Relaxed structures from a DFT study of Ge on Ga's site at the threading edge (a-type) dislocation in GaN (P63mc)

They can include metastable forms and reference structures, such as a clean host or a free molecule. Learned potentials proposed many of the starting structures, and made any amorphous part.

The defect in the dipole's cell (Ga339GeN340, charge +1), relaxed in r2SCAN:
680
Lattice="27.1054 0 -0.0001 1.511 27.6512 -0.0001 0 0 10.3674" pbc="T T T"
Ga 21.072 9.764 0.001
Ga 24.165 9.84 0.003
Ga 27.197 10.035 0.001
Ga 19.518 12.539 0.002
Ga 22.578 12.55 0.007
Ga 25.598 12.745 0.005
Ga 1.449 13.051 0
Ga 21.042 15.247 0.011
Ga 18.029 15.398 0.005
Ga 24.044 15.409 0.025
Ga 26.994 15.76 0.008
Ga 2.903 15.97 0.003
Ga 5.972 16.053 -0.001
Ga 19.592 18.1 0.006
Ge 22.486 18.074 0.017
Ga 25.378 18.505 0.008
Ga 1.294 18.686 0.007
Ga 4.388 18.796 0.002
Ga 7.506 18.816 0
Ga 23.473 21.147 0.03
Ga 15.45 21.317 0.007
Ga 26.639 21.372 0.019
Ga 2.707 21.501 0.004
Ga 5.906 21.564 0
Ga 21.027 23.661 0.018
Ga 17.494 23.912 0.002
Ga 24.574 23.928 0.011
Ga 27.978 24.127 0.005
Ga 4.21 24.257 0.001
Ga 22.718 26.483 0.001
Ga 15.929 26.669 -0.001
Ga 26.147 26.671 0.002
Ga 2.452 26.856 0.001
N 9.892 7.413 1.949
N 5.21 7.797 1.947
N 6.779 7.808 1.948
N 17.976 9.812 1.943
N 21.076 9.774 1.945
N 24.169 9.854 1.945
N 14.905 9.951 1.944
N 11.877 10.144 1.941
N 27.209 10.051 1.943
N 3.033 10.376 1.922
N 8.942 10.418 1.92
N 5.986 10.651 1.897
N 19.525 12.556 1.936
N 22.573 12.576 1.94
N 16.501 12.7 1.939
N 25.581 12.771 1.944
N 13.508 12.915 1.94
N 1.433 13.067 1.938
N 10.532 13.136 1.934
N 4.436 13.294 1.928
N 7.526 13.314 1.926
N 21.038 15.281 1.922
N 18.045 15.421 1.935
N 24.024 15.462 1.949
N 15.082 15.684 1.939
N 26.972 15.783 1.949
N 12.085 15.88 1.939
N 2.886 15.99 1.941
N 9.056 16.032 1.937
N 5.969 16.069 1.938
N 19.575 18.096 1.915
N 22.488 18.096 1.864
N 16.688 18.44 1.928
N 25.363 18.5 1.948
N 13.677 18.624 1.94
N 1.288 18.697 1.948
N 4.385 18.803 1.946
N 7.509 18.823 1.944
N 10.618 18.759 1.943
N 18.554 21.15 1.929
N 19.52 1.523 1.962
N 16.192 1.582 1.962
N 22.855 1.569 1.964
N 12.816 1.747 1.961
N 26.25 1.726 1.963
N 2.56 1.914 1.965
N 9.419 1.93 1.964
N 5.994 2.093 1.971
N 17.881 4.273 1.957
N 21.162 4.259 1.957
N 24.47 4.331 1.959
N 14.587 4.368 1.958
N 0.728 4.494 1.961
N 11.242 4.535 1.96
N 4.167 4.71 1.969
N 7.817 4.729 1.969
N 19.523 7.005 1.951
N 22.731 7.026 1.952
N 16.323 7.07 1.951
N 25.953 7.141 1.953
N 13.12 7.21 1.952
N 2.091 7.359 1.95
N 23.51 21.173 1.963
N 15.456 21.31 1.959
N 26.614 21.351 1.972
N 2.697 21.491 1.957
N 9.106 21.543 1.951
N 12.295 21.455 1.951
N 5.903 21.557 1.953
N 21.033 23.622 1.987
N 17.496 23.886 1.966
N 24.571 23.9 1.974
N 14.12 24.072 1.959
N 27.97 24.09 1.965
N 4.205 24.232 1.961
N 10.799 24.219 1.958
N 7.506 24.276 1.959
N 19.349 26.451 1.97
N 22.715 26.451 1.972
N 15.934 26.637 1.964
N 26.144 26.635 1.967
N 2.447 26.82 1.964
N 12.547 26.821 1.961
N 5.832 26.975 1.965
N 9.176 26.975 1.964
Ga 19.899 19.938 2.448
Ga 22.137 19.978 2.438
Ga 17.848 0.668 2.589
Ga 21.191 0.667 2.59
Ga 14.468 0.828 2.59
Ga 24.586 0.825 2.592
Ga 0.891 1.007 2.593
Ga 11.08 1.01 2.591
Ga 4.309 1.178 2.589
Ga 7.678 1.18 2.588
Ga 16.216 3.433 2.588
Ga 19.518 3.374 2.589
Ga 22.829 3.418 2.59
Ga 12.879 3.589 2.589
Ga 26.185 3.564 2.591
Ga 2.483 3.754 2.594
Ga 9.497 3.773 2.593
Ga 5.995 3.971 2.595
Ga 17.906 6.116 2.589
Ga 21.133 6.1 2.59
Ga 14.684 6.213 2.588
Ga 24.372 6.171 2.59
Ga 0.529 6.33 2.589
Ga 11.447 6.377 2.587
Ga 3.819 6.532 2.59
Ga 8.174 6.555 2.59
Ga 19.517 8.84 2.592
Ga 16.399 8.91 2.591
Ga 22.649 8.86 2.594
Ga 25.758 8.974 2.595
Ga 13.321 9.053 2.591
Ga 1.702 9.183 2.595
Ga 10.29 9.245 2.592
Ga 4.611 9.552 2.587
Ga 7.377 9.57 2.585
Ga 17.974 11.64 2.591
Ga 21.055 11.597 2.594
Ga 24.133 11.679 2.597
Ga 14.94 11.792 2.59
Ga 27.156 11.888 2.594
Ga 11.943 11.995 2.588
Ga 3.009 12.195 2.591
Ga 8.972 12.239 2.588
Ga 5.988 12.405 2.589
Ga 19.504 14.364 2.592
Ga 22.575 14.381 2.602
Ga 16.488 14.53 2.589
Ga 25.594 14.594 2.602
Ga 13.519 14.762 2.586
Ga 1.444 14.895 2.595
Ga 10.526 14.966 2.588
Ga 4.449 15.096 2.593
Ga 7.507 15.117 2.591
Ga 21.021 17.068 2.571
Ga 18.039 17.243 2.577
Ga 24.035 17.277 2.593
Ga 15.12 17.532 2.582
Ga 26.948 17.619 2.599
Ga 12.107 17.717 2.587
Ga 2.869 17.812 2.595
Ga 5.955 17.889 2.592
Ga 9.049 17.854 2.59
Ga 16.948 20.265 2.583
Ga 25.12 20.319 2.617
Ga 1.147 20.522 2.6
Ga 13.829 20.456 2.589
Ga 4.321 20.631 2.593
Ga 10.677 20.59 2.588
Ga 7.504 20.651 2.59
Ga 19.14 22.914 2.581
Ga 22.921 22.938 2.597
Ga 15.741 23.13 2.584
Ga 26.337 23.17 2.594
Ga 2.576 23.32 2.591
Ga 12.419 23.287 2.586
Ga 5.869 23.391 2.59
Ga 9.139 23.378 2.588
Ga 21.029 25.537 2.588
Ga 17.59 25.721 2.591
Ga 24.477 25.734 2.595
Ga 14.195 25.905 2.589
Ga 27.894 25.922 2.594
Ga 4.173 26.071 2.591
Ga 7.505 26.119 2.589
Ga 10.83 26.06 2.588
N 16.217 3.449 4.55
N 12.888 3.602 4.55
N 17.911 6.122 4.543
N 21.127 6.108 4.543
N 14.709 6.213 4.541
N 24.347 6.177 4.542
N 0.446 6.322 4.539
N 11.533 6.364 4.537
N 3.561 6.492 4.518
N 8.437 6.512 4.518
N 19.515 8.838 4.537
N 16.402 8.902 4.535
N 22.643 8.858 4.537
N 13.34 9.039 4.533
N 25.741 8.966 4.535
N 1.661 9.166 4.53
N 10.332 9.223 4.529
N 4.538 9.539 4.498
N 7.452 9.555 4.498
N 17.967 11.627 4.53
N 21.055 11.59 4.533
N 24.14 11.669 4.534
N 14.936 11.778 4.531
N 27.157 11.88 4.535
N 11.941 11.976 4.531
N 3.002 12.192 4.522
N 8.978 12.233 4.52
N 5.988 12.371 4.509
N 19.501 14.345 4.524
N 22.587 14.365 4.532
N 16.489 14.522 4.527
N 25.59 14.596 4.539
N 13.515 14.745 4.532
N 1.443 14.889 4.534
N 10.521 14.956 4.529
N 4.452 15.081 4.527
N 7.499 15.102 4.525
N 21.046 17.005 4.483
N 18.077 17.241 4.51
N 23.986 17.294 4.52
N 15.146 17.519 4.532
N 26.918 17.613 4.545
N 12.116 17.707 4.535
N 2.856 17.805 4.539
N 9.046 17.846 4.534
N 5.948 17.883 4.535
N 20.244 19.854 4.516
N 21.814 19.863 4.508
N 17.121 20.251 4.543
N 13.889 20.451 4.546
N 4.299 20.633 4.547
N 10.694 20.589 4.543
N 7.501 20.654 4.544
N 12.43 23.297 4.55
N 9.14 23.389 4.549
N 17.845 0.69 4.557
N 21.194 0.69 4.558
N 14.469 0.849 4.554
N 24.584 0.849 4.556
N 0.887 1.033 4.556
N 11.082 1.032 4.555
N 4.312 1.21 4.56
N 7.673 1.209 4.559
N 19.518 3.389 4.551
N 22.827 3.437 4.551
N 26.175 3.583 4.551
N 2.469 3.769 4.558
N 9.511 3.783 4.557
N 5.994 4.031 4.57
N 24.941 20.307 4.574
N 28.189 20.52 4.555
N 19.202 22.937 4.554
N 22.861 22.949 4.571
N 15.772 23.135 4.552
N 26.305 23.177 4.56
N 2.561 23.334 4.555
N 5.863 23.403 4.55
N 21.031 25.569 4.567
N 17.6 25.737 4.559
N 24.468 25.749 4.564
N 14.201 25.923 4.554
N 27.886 25.944 4.558
N 4.172 26.096 4.556
N 7.504 26.138 4.553
N 10.829 26.082 4.554
Ga 4.885 7.714 5.082
Ga 7.111 7.73 5.083
Ga 19.645 18.093 5.129
Ga 18.846 21.113 5.149
Ga 19.519 1.548 5.181
Ga 16.187 1.609 5.18
Ga 22.858 1.598 5.182
Ga 12.817 1.77 5.18
Ga 26.248 1.754 5.182
Ga 2.556 1.939 5.182
Ga 9.424 1.951 5.18
Ga 5.995 2.127 5.178
Ga 17.88 4.287 5.179
Ga 21.16 4.274 5.179
Ga 24.464 4.349 5.178
Ga 14.591 4.382 5.176
Ga 0.71 4.508 5.176
Ga 11.261 4.545 5.174
Ga 4.122 4.737 5.181
Ga 7.866 4.755 5.182
Ga 19.52 7.006 5.18
Ga 22.718 7.028 5.18
Ga 16.332 7.07 5.178
Ga 25.91 7.14 5.178
Ga 13.165 7.207 5.175
Ga 1.945 7.349 5.177
Ga 10.042 7.401 5.176
Ga 17.971 9.8 5.182
Ga 21.072 9.763 5.184
Ga 24.165 9.842 5.186
Ga 14.908 9.939 5.18
Ga 27.195 10.04 5.184
Ga 11.894 10.129 5.179
Ga 3.013 10.373 5.177
Ga 8.968 10.415 5.175
Ga 5.99 10.574 5.164
Ga 19.516 12.533 5.184
Ga 22.579 12.552 5.189
Ga 16.491 12.686 5.18
Ga 25.59 12.757 5.187
Ga 13.498 12.894 5.179
Ga 1.446 13.055 5.184
Ga 10.525 13.123 5.179
Ga 4.453 13.264 5.181
Ga 7.514 13.285 5.179
Ga 21.035 15.247 5.184
Ga 18.045 15.414 5.173
Ga 24.019 15.461 5.183
Ga 15.073 15.664 5.178
Ga 26.985 15.766 5.189
Ga 12.077 15.863 5.181
Ga 2.898 15.973 5.187
Ga 9.045 16.014 5.182
Ga 5.97 16.055 5.183
Ga 22.409 18.123 5.155
Ga 16.725 18.419 5.181
Ga 25.331 18.482 5.199
Ga 13.693 18.607 5.181
Ga 1.277 18.686 5.192
Ga 10.619 18.748 5.183
Ga 4.381 18.796 5.187
Ga 7.506 18.816 5.184
Ga 23.194 21.126 5.177
Ga 15.555 21.296 5.165
Ga 26.519 21.346 5.18
Ga 2.668 21.496 5.186
Ga 9.112 21.546 5.181
Ga 12.324 21.454 5.179
Ga 5.896 21.562 5.183
Ga 21.027 23.696 5.19
Ga 17.515 23.896 5.184
Ga 24.55 23.912 5.193
Ga 14.13 24.085 5.181
Ga 27.96 24.11 5.187
Ga 10.801 24.234 5.181
Ga 4.203 24.251 5.184
Ga 7.506 24.291 5.182
Ga 19.342 26.488 5.182
Ga 22.718 26.49 5.184
Ga 15.934 26.663 5.183
Ga 26.142 26.666 5.187
Ga 2.447 26.849 5.184
Ga 12.547 26.845 5.181
Ga 5.836 27.001 5.181
Ga 9.173 26.999 5.18
N 19.52 1.522 7.146
N 16.192 1.581 7.146
N 22.855 1.567 7.148
N 12.817 1.745 7.145
N 26.248 1.723 7.147
N 2.56 1.913 7.148
N 9.419 1.929 7.148
N 17.881 4.272 7.141
N 21.163 4.258 7.141
N 24.469 4.33 7.142
N 14.587 4.368 7.141
N 0.728 4.493 7.145
N 11.242 4.535 7.144
N 19.523 7.004 7.135
N 22.731 7.025 7.136
N 16.322 7.07 7.135
N 25.953 7.14 7.137
N 13.121 7.21 7.135
N 2.09 7.36 7.133
N 9.892 7.413 7.133
N 5.21 7.797 7.131
N 6.779 7.808 7.131
N 17.976 9.81 7.127
N 21.076 9.773 7.128
N 24.169 9.853 7.129
N 14.906 9.952 7.127
N 11.878 10.145 7.125
N 27.208 10.052 7.126
N 3.032 10.377 7.106
N 8.942 10.419 7.104
N 5.986 10.651 7.08
N 19.525 12.551 7.12
N 22.573 12.572 7.124
N 16.503 12.7 7.121
N 25.578 12.774 7.126
N 13.51 12.916 7.124
N 1.432 13.069 7.122
N 10.533 13.136 7.118
N 4.435 13.294 7.112
N 7.525 13.315 7.11
N 21.037 15.273 7.114
N 18.049 15.418 7.107
N 24.014 15.473 7.122
N 15.086 15.686 7.123
N 26.968 15.785 7.131
N 12.088 15.881 7.122
N 2.883 15.992 7.124
N 9.057 16.032 7.121
N 5.968 16.07 7.122
N 19.605 18.063 7.055
N 22.443 18.11 7.084
N 16.708 18.442 7.124
N 25.341 18.496 7.145
N 13.685 18.625 7.124
N 1.279 18.698 7.133
N 4.381 18.803 7.13
N 7.508 18.823 7.128
N 10.621 18.759 7.126
N 18.658 21.142 7.078
N 23.349 21.141 7.125
N 15.47 21.317 7.113
N 26.588 21.356 7.125
N 2.688 21.491 7.135
N 9.107 21.543 7.133
N 12.3 21.456 7.129
N 5.901 21.557 7.135
N 14.122 24.07 7.141
N 27.966 24.086 7.147
N 4.204 24.23 7.144
N 10.8 24.219 7.141
N 7.505 24.276 7.142
N 15.937 26.633 7.147
N 2.446 26.818 7.147
N 12.547 26.82 7.144
N 5.832 26.974 7.148
N 9.176 26.975 7.147
N 5.993 2.093 7.155
N 4.167 4.709 7.153
N 7.817 4.729 7.153
N 21.029 23.621 7.174
N 17.507 23.87 7.15
N 24.555 23.876 7.16
N 19.349 26.449 7.154
N 22.713 26.448 7.156
N 26.14 26.628 7.15
Ga 17.848 0.667 7.774
Ga 21.191 0.665 7.775
Ga 14.469 0.826 7.773
Ga 24.584 0.821 7.776
Ga 0.89 1.006 7.776
Ga 11.08 1.01 7.774
Ga 4.309 1.178 7.773
Ga 7.678 1.179 7.772
Ga 16.216 3.433 7.772
Ga 19.518 3.373 7.773
Ga 22.828 3.416 7.774
Ga 12.88 3.588 7.772
Ga 26.184 3.563 7.774
Ga 2.483 3.754 7.778
Ga 9.497 3.773 7.777
Ga 5.995 3.971 7.778
Ga 17.906 6.116 7.773
Ga 21.133 6.099 7.774
Ga 14.684 6.212 7.772
Ga 24.372 6.17 7.774
Ga 0.529 6.329 7.773
Ga 11.448 6.377 7.77
Ga 3.819 6.532 7.773
Ga 8.174 6.555 7.773
Ga 19.517 8.839 7.776
Ga 16.398 8.909 7.775
Ga 22.649 8.859 7.778
Ga 25.758 8.973 7.779
Ga 13.321 9.053 7.775
Ga 1.701 9.183 7.778
Ga 10.29 9.245 7.776
Ga 4.61 9.553 7.77
Ga 7.377 9.57 7.769
Ga 17.973 11.637 7.776
Ga 21.055 11.594 7.778
Ga 24.134 11.677 7.781
Ga 14.94 11.792 7.773
Ga 27.155 11.89 7.776
Ga 11.944 11.995 7.771
Ga 3.008 12.195 7.774
Ga 8.972 12.239 7.771
Ga 5.988 12.406 7.772
Ga 19.501 14.354 7.775
Ga 22.579 14.373 7.781
Ga 16.489 14.527 7.771
Ga 25.59 14.597 7.777
Ga 13.52 14.763 7.771
Ga 1.441 14.896 7.778
Ga 10.527 14.967 7.771
Ga 4.448 15.097 7.776
Ga 7.507 15.118 7.774
Ga 21.032 17.039 7.768
Ga 18.037 17.215 7.772
Ga 24.019 17.265 7.779
Ga 15.122 17.531 7.773
Ga 26.944 17.617 7.784
Ga 12.11 17.718 7.772
Ga 2.865 17.813 7.779
Ga 5.953 17.89 7.775
Ga 9.05 17.855 7.773
Ga 16.913 20.279 7.779
Ga 25.133 20.329 7.79
Ga 1.14 20.525 7.776
Ga 13.829 20.459 7.766
Ga 4.318 20.631 7.773
Ga 10.678 20.59 7.769
Ga 7.503 20.652 7.771
Ga 19.154 22.919 7.789
Ga 22.898 22.938 7.801
Ga 15.739 23.135 7.771
Ga 26.336 23.172 7.781
Ga 2.575 23.32 7.775
Ga 12.418 23.287 7.769
Ga 5.868 23.39 7.773
Ga 9.139 23.377 7.771
Ga 21.028 25.538 7.778
Ga 17.592 25.715 7.772
Ga 24.473 25.724 7.775
Ga 14.195 25.905 7.772
Ga 27.893 25.92 7.776
Ga 4.172 26.071 7.774
Ga 7.505 26.119 7.772
Ga 10.83 26.06 7.771
Ga 19.602 19.749 7.853
Ga 22.392 19.774 7.936
N 19.7 19.801 9.636
N 17.847 0.684 9.741
N 21.193 0.685 9.742
N 14.468 0.854 9.737
N 24.585 0.853 9.738
N 0.889 1.038 9.739
N 11.081 1.036 9.738
N 4.313 1.212 9.743
N 7.673 1.212 9.743
N 16.218 3.448 9.733
N 19.518 3.388 9.734
N 22.826 3.436 9.734
N 12.888 3.604 9.733
N 26.175 3.585 9.734
N 2.47 3.771 9.741
N 9.511 3.785 9.741
N 17.912 6.121 9.726
N 21.126 6.108 9.727
N 14.71 6.213 9.724
N 24.346 6.177 9.726
N 0.446 6.322 9.722
N 11.533 6.364 9.721
N 3.561 6.491 9.702
N 8.437 6.512 9.701
N 19.515 8.838 9.72
N 16.403 8.902 9.719
N 22.642 8.858 9.721
N 13.339 9.037 9.716
N 25.741 8.965 9.719
N 1.663 9.163 9.713
N 10.332 9.222 9.712
N 4.539 9.538 9.682
N 7.452 9.555 9.681
N 17.97 11.631 9.715
N 21.055 11.591 9.717
N 24.14 11.669 9.719
N 14.933 11.773 9.714
N 27.163 11.873 9.717
N 11.94 11.974 9.715
N 3.005 12.19 9.705
N 8.978 12.232 9.703
N 5.989 12.369 9.692
N 19.506 14.36 9.706
N 22.589 14.368 9.712
N 16.48 14.508 9.709
N 25.607 14.58 9.715
N 13.51 14.741 9.715
N 1.45 14.884 9.717
N 10.519 14.954 9.712
N 4.456 15.079 9.71
N 7.499 15.1 9.709
N 21.087 17.065 9.713
N 18.056 17.199 9.696
N 24.01 17.245 9.738
N 15.126 17.51 9.714
N 26.936 17.601 9.725
N 12.106 17.704 9.717
N 2.867 17.8 9.721
N 9.043 17.844 9.717
N 5.951 17.881 9.718
N 22.454 19.734 9.745
N 16.918 20.279 9.722
N 25.171 20.341 9.732
N 1.157 20.523 9.73
N 13.823 20.454 9.722
N 4.322 20.633 9.727
N 10.673 20.589 9.724
N 7.501 20.653 9.725
N 15.743 23.149 9.739
N 26.337 23.193 9.748
N 2.574 23.339 9.739
N 12.419 23.302 9.734
N 5.867 23.405 9.734
N 9.137 23.391 9.732
N 17.591 25.747 9.739
N 24.475 25.756 9.742
N 14.194 25.934 9.736
N 27.894 25.956 9.739
N 4.175 26.101 9.739
N 7.504 26.141 9.737
N 10.826 26.086 9.737
N 5.995 4.032 9.754
N 19.158 22.937 9.752
N 22.906 22.926 9.765
N 21.033 25.546 9.754
Ga 4.885 7.714 10.266
Ga 7.111 7.73 10.267
Ga 5.99 10.573 10.348
Ga 19.519 1.545 10.365
Ga 16.188 1.607 10.364
Ga 22.857 1.597 10.365
Ga 12.816 1.772 10.364
Ga 26.249 1.756 10.366
Ga 2.558 1.942 10.365
Ga 9.423 1.953 10.364
Ga 5.995 2.129 10.362
Ga 17.881 4.286 10.362
Ga 21.16 4.274 10.363
Ga 24.463 4.348 10.362
Ga 14.592 4.382 10.36
Ga 0.71 4.508 10.359
Ga 11.261 4.546 10.357
Ga 4.122 4.737 10.365
Ga 7.865 4.756 10.365
Ga 19.52 7.006 10.363
Ga 22.718 7.028 10.364
Ga 16.333 7.07 10.361
Ga 25.909 7.139 10.362
Ga 13.165 7.206 10.359
Ga 1.946 7.348 10.361
Ga 10.042 7.401 10.359
Ga 17.972 9.801 10.366
Ga 14.907 9.936 10.364
Ga 11.894 10.128 10.363
Ga 3.014 10.372 10.361
Ga 8.968 10.414 10.358
Ga 16.487 12.679 10.366
Ga 13.497 12.892 10.362
Ga 10.525 13.121 10.362
Ga 4.454 13.263 10.364
Ga 7.514 13.284 10.363
Ga 15.068 15.659 10.362
Ga 12.074 15.861 10.364
Ga 9.045 16.013 10.366
Ga 16.703 18.423 10.351
Ga 13.679 18.608 10.365
Ga 10.613 18.748 10.366
Ga 18.628 21.13 10.352
Ga 9.104 21.548 10.366
Ga 12.289 21.459 10.366
Ga 14.115 24.099 10.366
Ga 10.795 24.24 10.365
Ga 7.506 24.295 10.366
Ga 19.342 26.48 10.366
Ga 12.543 26.851 10.366
Ga 5.838 27.004 10.365
Ga 9.172 27.002 10.364
